Relaxed structures from a DFT study of B on Be's site in BeO (P63mc)

They can include metastable forms and reference structures, such as a clean host or a free molecule. Learned potentials proposed many of the starting structures, and made any amorphous part.

A periodic cell (1 B, 111 Be and 112 O atoms, charge -3), relaxed in HSE06:
224
Lattice="-1.3421 -11.6232 4.3575 -9.3949 -6.9739 -4.3575 9.3949 2.3246 -8.7149" pbc="T T T"
O 0.004 -7.749 -11.436
O -1.344 -5.419 -11.435
O 1.337 -5.422 -11.442
O 2.655 -3.095 -11.425
Be -0.002 -6.202 -10.905
Be 1.327 -3.868 -10.903
O 0.002 -10.84 -9.253
O -1.342 -8.513 -9.261
O 1.372 -8.53 -9.288
O -2.688 -6.184 -9.256
O 0.009 -6.198 -9.285
O 2.697 -6.204 -9.283
O 1.335 -3.858 -9.273
O -1.327 -13.171 -9.238
O 4.01 -3.879 -9.237
O 5.375 -1.569 -9.23
Be 0.026 -7.771 -8.758
Be -1.345 -14.719 -8.718
Be 0.005 -12.382 -8.717
Be -1.327 -10.051 -8.695
Be 1.347 -10.073 -8.722
Be -2.664 -7.711 -8.674
Be 2.694 -7.749 -8.727
Be -1.348 -5.405 -8.741
Be 1.356 -5.418 -8.749
Be 4.027 -5.429 -8.715
Be 2.676 -3.1 -8.712
Be 5.363 -3.108 -8.691
Be 4.039 -0.796 -8.701
Be 6.709 -0.776 -8.699
Be 8.054 1.543 -8.719
O 0.081 -7.849 -7.188
O 1.427 -5.382 -7.171
O -1.296 -5.343 -7.173
O -1.349 -14.714 -7.077
O -2.677 -12.387 -7.057
O -0.002 -12.398 -7.065
O 2.674 -12.403 -7.065
O -4.017 -10.057 -7.055
O -1.325 -10.076 -7.059
O 1.363 -10.115 -7.1
O 4.031 -10.072 -7.071
O -5.369 -7.75 -7.064
O -2.643 -7.744 -7.054
O 2.734 -7.739 -7.107
O 5.387 -7.749 -7.071
O -4.154 -5.35 -7.108
O 4.069 -5.411 -7.084
O 0.004 -3.088 -7.075
O 2.698 -3.087 -7.071
O 4.032 -0.783 -7.055
O 6.704 -0.763 -7.06
O 6.72 -5.42 -7.048
O 5.37 -3.09 -7.048
O 8.031 -3.084 -7.035
Be 0.028 -6.325 -6.593
Be 2.715 -6.198 -6.554
Be 1.35 -3.894 -6.571
Be -2.691 -15.487 -6.546
Be -4.026 -13.165 -6.53
Be -1.341 -13.161 -6.532
Be 1.334 -13.168 -6.532
Be 2.683 -10.855 -6.522
Be -5.363 -10.845 -6.539
Be -2.662 -10.821 -6.518
Be 0.012 -10.832 -6.53
Be -3.992 -8.481 -6.518
Be -1.278 -8.456 -6.468
Be 1.398 -8.547 -6.505
Be 4.038 -8.52 -6.529
Be -5.362 -6.171 -6.549
Be 5.391 -6.195 -6.531
Be -1.349 -3.892 -6.547
Be 4.038 -3.872 -6.531
Be 6.717 -3.865 -6.517
Be 2.688 -1.548 -6.531
Be 5.374 -1.541 -6.513
Be 8.046 -1.547 -6.531
Be 6.699 0.785 -6.525
Be -2.091 -6.393 -6.211
O 0.691 -6.5 -5.185
O 1.595 -8.704 -4.975
O -5.366 -15.479 -4.906
O -2.684 -15.472 -4.922
O -6.724 -13.17 -4.912
O -4.026 -13.165 -4.888
O -1.341 -13.166 -4.888
O 1.341 -13.179 -4.885
O -5.372 -10.85 -4.895
O 0.011 -10.853 -4.885
O 2.732 -10.922 -4.885
O 5.38 -10.857 -4.889
O -2.681 -10.846 -4.876
O -6.728 -8.534 -4.899
O -4.062 -8.529 -4.874
O -1.411 -8.532 -4.861
O 4.112 -8.539 -4.896
O 6.729 -8.532 -4.891
B -0.637 -6.748 -4.897
O -5.462 -6.198 -4.886
O 2.908 -6.194 -4.918
O 5.445 -6.193 -4.885
O -1.381 -3.911 -4.882
O 1.365 -3.892 -4.925
O 4.059 -3.856 -4.884
O 6.723 -3.863 -4.87
O 2.688 -1.554 -4.885
O 5.383 -1.534 -4.871
O -2.941 -6.185 -4.81
Be -6.721 -14.723 -4.361
Be -4.034 -14.722 -4.359
Be -1.349 -14.718 -4.361
Be -5.386 -12.403 -4.375
Be -2.684 -12.385 -4.355
Be 0.003 -12.384 -4.354
Be -6.722 -10.088 -4.382
Be -4.024 -10.069 -4.361
Be 1.38 -10.073 -4.361
Be 4.031 -10.078 -4.363
Be -8.061 -7.755 -4.369
Be 2.699 -7.786 -4.396
Be -5.388 -7.745 -4.365
Be 5.394 -7.747 -4.359
Be 1.543 -5.471 -4.435
Be -0.014 -3.166 -4.369
Be 2.69 -3.108 -4.366
Be 1.338 -0.788 -4.36
Be -5.38 -17.033 -4.311
Be -1.305 -10.02 -4.33
Be -2.709 -7.738 -4.302
Be -4.167 -5.4 -4.345
Be 4.123 -5.414 -4.348
Be 6.745 -5.41 -4.344
Be 5.389 -3.076 -4.338
Be 4.035 -0.765 -4.345
Be -1.632 -5.449 -4.203
Be -0.191 -6.329 -2.931
O 1.314 -5.453 -2.826
O -6.731 -14.69 -2.711
O -4.035 -14.714 -2.715
O -8.037 -12.384 -2.696
O -5.368 -12.396 -2.722
O -2.686 -12.403 -2.707
O 0.002 -12.402 -2.705
O -6.707 -10.073 -2.735
O -4.029 -10.077 -2.708
O -1.348 -10.092 -2.687
O 1.348 -10.093 -2.701
O 4.026 -10.069 -2.715
O 2.687 -7.751 -2.728
O -5.383 -7.747 -2.713
O -2.715 -7.75 -2.661
O 5.373 -7.737 -2.717
O -4.102 -5.413 -2.674
O 4.039 -5.415 -2.705
O -2.712 -3.083 -2.702
O -0.019 -3.121 -2.718
O 2.675 -3.116 -2.72
O 1.335 -0.791 -2.714
O -1.498 -5.354 -2.598
O -0.017 -7.796 -2.515
Be -8.063 -15.495 -2.192
Be -5.393 -15.522 -2.194
Be -9.397 -13.173 -2.211
Be -6.716 -13.167 -2.182
Be -4.032 -13.182 -2.186
Be -1.339 -13.18 -2.178
Be -8.042 -10.855 -2.195
Be -5.367 -10.852 -2.192
Be -2.678 -10.851 -2.177
Be 0.006 -10.839 -2.176
Be 2.678 -10.842 -2.172
Be -6.712 -8.529 -2.197
Be -4.034 -8.527 -2.168
Be -1.325 -8.515 -2.156
Be 1.307 -8.504 -2.193
Be 4.012 -8.513 -2.186
Be -5.404 -6.198 -2.167
Be 2.634 -6.218 -2.211
Be -4.046 -3.876 -2.163
Be 1.309 -3.938 -2.214
Be -0.002 -1.573 -2.189
Be 2.687 -1.561 -2.188
Be -2.748 -6.202 -2.116
Be -1.374 -3.864 -2.132
O 1.334 -3.888 -0.557
O -9.421 -17.828 -0.533
O -8.063 -15.492 -0.527
O -5.408 -15.477 -0.522
O -6.705 -13.169 -0.535
O -4.03 -13.179 -0.535
O -1.346 -13.202 -0.531
O -5.358 -10.856 -0.547
O -2.688 -10.868 -0.527
O -0.007 -10.862 -0.524
O 2.678 -10.858 -0.538
O -1.374 -8.55 -0.484
O -4.036 -8.536 -0.524
O 1.363 -8.543 -0.502
O -2.717 -6.215 -0.484
O -1.352 -3.857 -0.5
O -0.002 -1.56 -0.541
O -0.017 -6.187 -0.361
Be -0.002 -7.72 -0.05
Be -8.096 -17.042 -0.004
Be -6.725 -14.709 0.001
Be -4.05 -14.731 0
Be -5.37 -12.4 0
Be -2.685 -12.417 -0.003
Be -4.023 -10.082 0
Be -1.345 -10.078 0.008
Be 1.344 -10.071 0.007
Be -2.684 -7.76 0.021
Be 1.3 -5.452 -0.01
Be -1.325 -5.443 0.007
Be 0 -3.116 -0.006
O -2.685 -12.409 1.646
O -1.351 -10.087 1.657
O 1.301 -10.081 1.651
O -0.006 -7.764 1.672
Be -4.036 -13.173 2.182
Be -2.68 -10.856 2.18
Be -0.009 -10.855 2.175
Be -1.329 -8.523 2.179

The perfect supercell (112 Be and 112 O atoms), relaxed in DD-r2SCAN (33.8% exact exchange):
224
Lattice="-1.3347 -11.5586 4.3327 -9.3427 -6.9352 -4.3327 9.3427 2.3117 -8.6653" pbc="T T T"
O -0.001 -7.706 -11.36
O -1.335 -5.394 -11.36
O 1.334 -5.394 -11.36
O 2.669 -3.082 -11.36
Be -0.001 -6.165 -10.831
Be 1.334 -3.853 -10.831
O -1.335 -13.1 -9.194
O -0.001 -10.788 -9.194
O -1.335 -8.476 -9.194
O 1.334 -8.476 -9.194
O -2.67 -6.165 -9.194
O -0.001 -6.165 -9.194
O 2.669 -6.165 -9.194
O 1.334 -3.853 -9.194
O 4.003 -3.853 -9.194
O 5.338 -1.541 -9.194
Be -1.335 -14.641 -8.665
Be -0.001 -12.329 -8.665
Be -1.335 -10.018 -8.665
Be 1.334 -10.018 -8.665
Be -2.67 -7.706 -8.665
Be -0.001 -7.706 -8.665
Be 2.669 -7.706 -8.665
Be -4.005 -5.394 -8.665
Be -1.335 -5.394 -8.665
Be 1.334 -5.394 -8.665
Be 4.003 -5.394 -8.665
Be -0.001 -3.082 -8.665
Be 2.669 -3.082 -8.665
Be 5.338 -3.082 -8.665
Be 4.003 -0.771 -8.665
Be 6.673 -0.771 -8.665
Be 8.007 1.541 -8.665
O -1.335 -14.641 -7.028
O -2.67 -12.329 -7.028
O -0.001 -12.329 -7.028
O 2.669 -12.329 -7.028
O -4.005 -10.018 -7.028
O -1.335 -10.018 -7.028
O 1.334 -10.018 -7.028
O 4.003 -10.018 -7.028
O -5.339 -7.706 -7.028
O -2.67 -7.706 -7.028
O -0.001 -7.706 -7.028
O 2.669 -7.706 -7.028
O 5.338 -7.706 -7.028
O -4.005 -5.394 -7.028
O -1.335 -5.394 -7.028
O 1.334 -5.394 -7.028
O 4.003 -5.394 -7.028
O 6.673 -5.394 -7.028
O -0.001 -3.083 -7.028
O 2.669 -3.082 -7.028
O 5.338 -3.082 -7.028
O 8.007 -3.082 -7.028
O 4.003 -0.771 -7.028
O 6.673 -0.771 -7.028
Be -2.67 -15.412 -6.499
Be -4.005 -13.1 -6.499
Be -1.335 -13.1 -6.499
Be 1.334 -13.1 -6.499
Be -5.339 -10.788 -6.499
Be -2.67 -10.788 -6.499
Be -0.001 -10.788 -6.499
Be 2.669 -10.788 -6.499
Be -4.005 -8.476 -6.499
Be -1.335 -8.476 -6.499
Be 1.334 -8.476 -6.499
Be 4.003 -8.476 -6.499
Be -5.339 -6.165 -6.499
Be -2.67 -6.165 -6.499
Be -0.001 -6.165 -6.499
Be 2.669 -6.165 -6.499
Be 5.338 -6.165 -6.499
Be -1.335 -3.853 -6.499
Be 1.334 -3.853 -6.499
Be 4.003 -3.853 -6.499
Be 6.673 -3.853 -6.499
Be 2.669 -1.541 -6.499
Be 5.338 -1.541 -6.499
Be 8.007 -1.541 -6.499
Be 6.673 0.77 -6.499
O -5.339 -15.412 -4.861
O -2.67 -15.412 -4.861
O -6.674 -13.1 -4.861
O -4.005 -13.1 -4.861
O -1.335 -13.1 -4.861
O 1.334 -13.1 -4.861
O -5.339 -10.788 -4.861
O -2.67 -10.788 -4.861
O -0.001 -10.788 -4.861
O 2.669 -10.788 -4.861
O 5.338 -10.788 -4.861
O -6.674 -8.476 -4.861
O -4.005 -8.476 -4.861
O -1.335 -8.476 -4.861
O 1.334 -8.476 -4.861
O 4.003 -8.476 -4.861
O 6.673 -8.476 -4.861
O -5.339 -6.165 -4.861
O -2.67 -6.165 -4.861
O -0.001 -6.165 -4.861
O 2.669 -6.165 -4.861
O 5.338 -6.165 -4.861
O -1.335 -3.853 -4.861
O 1.334 -3.853 -4.861
O 4.003 -3.853 -4.861
O 6.673 -3.853 -4.861
O 2.669 -1.541 -4.861
O 5.338 -1.541 -4.861
Be -6.674 -14.641 -4.332
Be -4.005 -14.641 -4.332
Be -5.339 -12.329 -4.332
Be -2.67 -12.329 -4.332
Be -0.001 -12.329 -4.332
Be -6.674 -10.018 -4.332
Be -4.005 -10.018 -4.332
Be -1.335 -10.018 -4.332
Be 1.334 -10.018 -4.332
Be 4.003 -10.018 -4.332
Be -8.009 -7.706 -4.332
Be -5.339 -7.706 -4.332
Be -2.67 -7.706 -4.332
Be -0.001 -7.706 -4.332
Be 2.669 -7.706 -4.332
Be 5.338 -7.706 -4.332
Be -6.674 -5.394 -4.332
Be -4.005 -5.394 -4.332
Be -1.335 -5.394 -4.332
Be 1.334 -5.394 -4.332
Be 4.003 -5.394 -4.332
Be 6.673 -5.394 -4.332
Be -2.67 -3.082 -4.332
Be -0.001 -3.082 -4.332
Be 2.669 -3.082 -4.332
Be 5.338 -3.082 -4.332
Be 1.334 -0.771 -4.332
Be 4.003 -0.771 -4.332
O -8.009 -16.953 -2.695
O -6.674 -14.641 -2.695
O -4.005 -14.641 -2.695
O -8.009 -12.329 -2.695
O -5.339 -12.329 -2.695
O -2.67 -12.329 -2.695
O -0.001 -12.329 -2.695
O -6.674 -10.018 -2.695
O -4.005 -10.018 -2.695
O -1.335 -10.018 -2.695
O 1.334 -10.018 -2.695
O 4.003 -10.018 -2.695
O -5.339 -7.706 -2.695
O -2.67 -7.706 -2.695
O -0.001 -7.706 -2.695
O 2.669 -7.706 -2.695
O 5.338 -7.706 -2.695
O -4.005 -5.394 -2.695
O -1.335 -5.394 -2.695
O 1.334 -5.394 -2.695
O 4.003 -5.394 -2.695
O -2.67 -3.082 -2.695
O -0.001 -3.082 -2.695
O 2.669 -3.082 -2.695
O 1.334 -0.771 -2.695
Be -8.009 -15.412 -2.166
Be -5.339 -15.412 -2.166
Be -9.343 -13.1 -2.166
Be -6.674 -13.1 -2.166
Be -4.005 -13.1 -2.166
Be -1.335 -13.1 -2.166
Be -8.009 -10.788 -2.166
Be -5.339 -10.788 -2.166
Be -2.67 -10.788 -2.166
Be -0.001 -10.788 -2.166
Be 2.669 -10.788 -2.166
Be -6.674 -8.476 -2.166
Be -4.005 -8.476 -2.166
Be -1.335 -8.476 -2.166
Be 1.334 -8.476 -2.166
Be 4.003 -8.476 -2.166
Be -5.339 -6.165 -2.166
Be -2.67 -6.165 -2.166
Be -0.001 -6.165 -2.166
Be 2.669 -6.165 -2.166
Be -4.005 -3.853 -2.166
Be -1.335 -3.853 -2.166
Be 1.334 -3.853 -2.166
Be -0.001 -1.541 -2.166
Be 2.669 -1.541 -2.166
O -9.343 -17.723 -0.529
O -8.009 -15.412 -0.529
O -5.339 -15.412 -0.529
O -6.674 -13.1 -0.529
O -4.005 -13.1 -0.529
O -1.335 -13.1 -0.529
O -5.339 -10.788 -0.529
O -2.67 -10.788 -0.529
O -0.001 -10.788 -0.529
O 2.669 -10.788 -0.529
O -4.005 -8.476 -0.529
O -1.335 -8.476 -0.529
O 1.334 -8.476 -0.529
O -2.67 -6.165 -0.529
O -0.001 -6.165 -0.529
O -1.335 -3.853 -0.529
O 1.334 -3.853 -0.529
O -0.001 -1.541 -0.529
Be -6.674 -14.641 0
Be -5.339 -12.329 0
Be -2.67 -12.329 0
Be -4.005 -10.018 0
Be -1.335 -10.018 0
Be 1.334 -10.018 0
Be -2.67 -7.706 0
Be -0.001 -7.706 0
Be -1.335 -5.394 0
Be 1.334 -5.394 0
Be -0.001 -3.082 0
O -2.67 -12.329 1.638
O -1.335 -10.018 1.638
O -0.001 -7.706 1.638
Be -4.005 -13.1 2.167
Be -2.67 -10.788 2.167
Be -0.001 -10.788 2.167
Be -1.335 -8.476 2.167

A periodic cell (1 B, 111 Be and 112 O atoms, charge +1), relaxed in DD-r2SCAN (33.8% exact exchange):
224
Lattice="-1.3347 -11.5586 4.3327 -9.3427 -6.9352 -4.3327 9.3427 2.3117 -8.6653" pbc="T T T"
O 0 -7.706 -11.361
O -1.336 -5.393 -11.36
O 1.335 -5.394 -11.361
O 2.668 -3.081 -11.36
Be 0 -6.162 -10.837
Be 1.334 -3.853 -10.832
O -1.335 -13.099 -9.195
O -0.001 -10.787 -9.192
O -1.337 -8.478 -9.197
O 1.335 -8.478 -9.197
O -2.669 -6.165 -9.19
O -0.001 -6.163 -9.196
O 2.668 -6.166 -9.19
O 1.334 -3.854 -9.191
O 4.003 -3.853 -9.193
O 5.334 -1.535 -9.194
Be -1.337 -14.641 -8.665
Be -0.001 -12.331 -8.666
Be -1.335 -10.018 -8.67
Be 1.334 -10.018 -8.67
Be -2.67 -7.706 -8.669
Be -0.001 -7.706 -8.694
Be 2.67 -7.707 -8.67
Be -4.005 -5.394 -8.664
Be -1.335 -5.394 -8.669
Be 1.334 -5.394 -8.67
Be 4.004 -5.393 -8.664
Be -0.001 -3.084 -8.665
Be 2.668 -3.084 -8.664
Be 5.334 -3.079 -8.663
Be 6.67 -0.768 -8.664
O -1.336 -14.64 -7.027
O -2.668 -12.324 -7.025
O -0.001 -12.325 -7.027
O 2.666 -12.324 -7.025
O -4.002 -10.016 -7.026
O -1.332 -10.006 -7.017
O 1.33 -10.006 -7.017
O 4.001 -10.017 -7.026
O -5.334 -7.707 -7.026
O -2.658 -7.709 -7.017
O -0.001 -7.706 -7.05
O 2.657 -7.709 -7.016
O 5.333 -7.707 -7.026
O -4.001 -5.396 -7.027
O -1.327 -5.403 -7.016
O 1.326 -5.404 -7.016
O 4.001 -5.396 -7.026
O 6.674 -5.395 -7.032
O -0.001 -3.086 -7.026
O 2.665 -3.087 -7.024
O 5.337 -3.082 -7.027
O 8.009 -3.085 -7.033
O 4.001 -0.77 -7.027
O 6.672 -0.77 -7.028
Be -2.669 -15.412 -6.499
Be -4.001 -13.098 -6.497
Be -1.335 -13.1 -6.499
Be 1.334 -13.1 -6.499
Be -5.337 -10.786 -6.497
Be -2.67 -10.785 -6.5
Be -0.001 -10.792 -6.501
Be 2.669 -10.785 -6.5
Be -4.002 -8.478 -6.5
Be -1.321 -8.468 -6.537
Be 1.319 -8.468 -6.537
Be 4.001 -8.479 -6.5
Be -5.34 -6.164 -6.5
Be -2.673 -6.163 -6.501
Be -0.001 -6.182 -6.537
Be 2.672 -6.163 -6.501
Be 5.339 -6.165 -6.499
Be -1.333 -3.855 -6.5
Be 1.331 -3.855 -6.5
Be 4.004 -3.853 -6.498
Be 6.673 -3.854 -6.5
Be 2.669 -1.545 -6.496
Be 5.339 -1.542 -6.498
Be 8.006 -1.542 -6.505
Be 6.675 0.77 -6.498
O -5.341 -15.41 -4.862
O -2.671 -15.413 -4.859
O -6.671 -13.098 -4.863
O -4 -13.095 -4.86
O -1.335 -13.099 -4.86
O 1.333 -13.099 -4.86
O -5.332 -10.784 -4.86
O -2.653 -10.766 -4.859
O -0.001 -10.788 -4.857
O 2.652 -10.766 -4.858
O 5.331 -10.785 -4.861
O -6.667 -8.477 -4.862
O -3.977 -8.473 -4.859
O 3.976 -8.473 -4.859
O 6.666 -8.476 -4.862
O -5.339 -6.165 -4.862
O -2.671 -6.164 -4.858
O 2.669 -6.165 -4.857
O 5.338 -6.164 -4.861
O -1.325 -3.879 -4.859
O 1.324 -3.879 -4.859
O 4.003 -3.854 -4.86
O 6.674 -3.852 -4.861
O 2.666 -1.547 -4.86
O 5.339 -1.54 -4.859
O -1.221 -8.41 -4.822
O 1.219 -8.41 -4.822
O -0.001 -6.297 -4.822
Be -6.673 -14.639 -4.334
Be -4.003 -14.639 -4.331
Be -5.335 -12.326 -4.329
Be -2.666 -12.328 -4.331
Be -0.001 -12.342 -4.329
Be 2.665 -12.328 -4.331
Be -6.67 -10.017 -4.331
Be -4.001 -10.015 -4.327
Be -1.318 -10.042 -4.316
Be 1.317 -10.042 -4.316
Be 4.001 -10.016 -4.328
Be 6.671 -10.017 -4.332
Be -8.007 -7.705 -4.333
Be -5.338 -7.704 -4.332
Be -2.683 -7.679 -4.316
B -0.001 -7.706 -4.328
Be 2.682 -7.679 -4.316
Be 5.337 -7.704 -4.332
Be -4.017 -5.387 -4.33
Be -1.365 -5.396 -4.316
Be 1.364 -5.397 -4.316
Be 4.015 -5.388 -4.33
Be 6.675 -5.394 -4.332
Be -2.671 -3.085 -4.331
Be -0.001 -3.087 -4.327
Be 2.67 -3.086 -4.331
Be 5.339 -3.081 -4.333
Be 1.333 -0.776 -4.329
Be 4.002 -0.773 -4.33
O -0.001 -7.706 -2.829
O -8.008 -16.951 -2.7
O -6.675 -14.643 -2.7
O -4.002 -14.645 -2.693
O -8.01 -12.332 -2.701
O -5.338 -12.331 -2.694
O -2.668 -12.328 -2.695
O -0.001 -12.33 -2.694
O -6.673 -10.018 -2.695
O -4.003 -10.017 -2.693
O -1.333 -10.016 -2.697
O 1.331 -10.017 -2.697
O 4.002 -10.017 -2.693
O -5.337 -7.706 -2.696
O -2.668 -7.704 -2.698
O 2.667 -7.704 -2.698
O 5.336 -7.704 -2.695
O -4.005 -5.392 -2.695
O -1.335 -5.397 -2.698
O 1.335 -5.397 -2.698
O 4.004 -5.393 -2.694
O -2.669 -3.083 -2.696
O 0 -3.084 -2.694
O 2.669 -3.084 -2.696
O 1.335 -0.771 -2.695
Be -8.009 -15.412 -2.166
Be -5.34 -15.411 -2.167
Be -9.343 -13.101 -2.167
Be -6.675 -13.101 -2.168
Be -4.004 -13.102 -2.165
Be -1.336 -13.103 -2.163
Be -8.007 -10.79 -2.172
Be -5.341 -10.79 -2.164
Be -2.677 -10.795 -2.161
Be -0.001 -10.799 -2.156
Be 2.675 -10.795 -2.161
Be -6.675 -8.477 -2.167
Be -4.014 -8.48 -2.161
Be -1.364 -8.493 -2.172
Be 1.362 -8.493 -2.172
Be 4.013 -8.479 -2.161
Be -5.343 -6.163 -2.164
Be -2.679 -6.159 -2.156
Be 2.678 -6.159 -2.156
Be -0.001 -6.132 -2.172
Be -4.007 -3.849 -2.164
Be -1.337 -3.843 -2.162
Be 1.336 -3.844 -2.161
Be 0 -1.539 -2.164
Be 2.67 -1.54 -2.165
O -1.327 -8.471 -0.554
O 1.325 -8.471 -0.554
O 0 -6.174 -0.554
O -9.345 -17.723 -0.531
O -8.009 -15.411 -0.53
O -5.339 -15.412 -0.529
O -6.675 -13.1 -0.528
O -4.002 -13.105 -0.528
O -1.335 -13.108 -0.527
O -5.339 -10.789 -0.526
O -2.669 -10.789 -0.529
O -0.001 -10.791 -0.53
O 2.667 -10.788 -0.529
O -4.003 -8.476 -0.529
O -2.672 -6.163 -0.53
O -1.336 -3.854 -0.53
O 1.336 -3.855 -0.53
O -0.001 -1.541 -0.528
Be -8.012 -16.953 0
Be -6.676 -14.64 0.001
Be -5.338 -12.332 0
Be -2.669 -12.332 0.003
Be -4.005 -10.019 0.003
Be -1.335 -10.02 0
Be 1.332 -10.02 -0.001
Be -2.671 -7.703 -0.001
Be -0.001 -7.706 0.001
Be -1.338 -5.393 -0.002
Be 1.337 -5.394 -0.002
Be 0 -3.081 0.001
O -2.67 -12.329 1.638
O -1.337 -10.015 1.633
O -0.001 -7.706 1.63
Be -4.005 -13.098 2.167
Be -2.671 -10.788 2.166
Be -0.001 -10.787 2.166
Be -1.336 -8.477 2.167
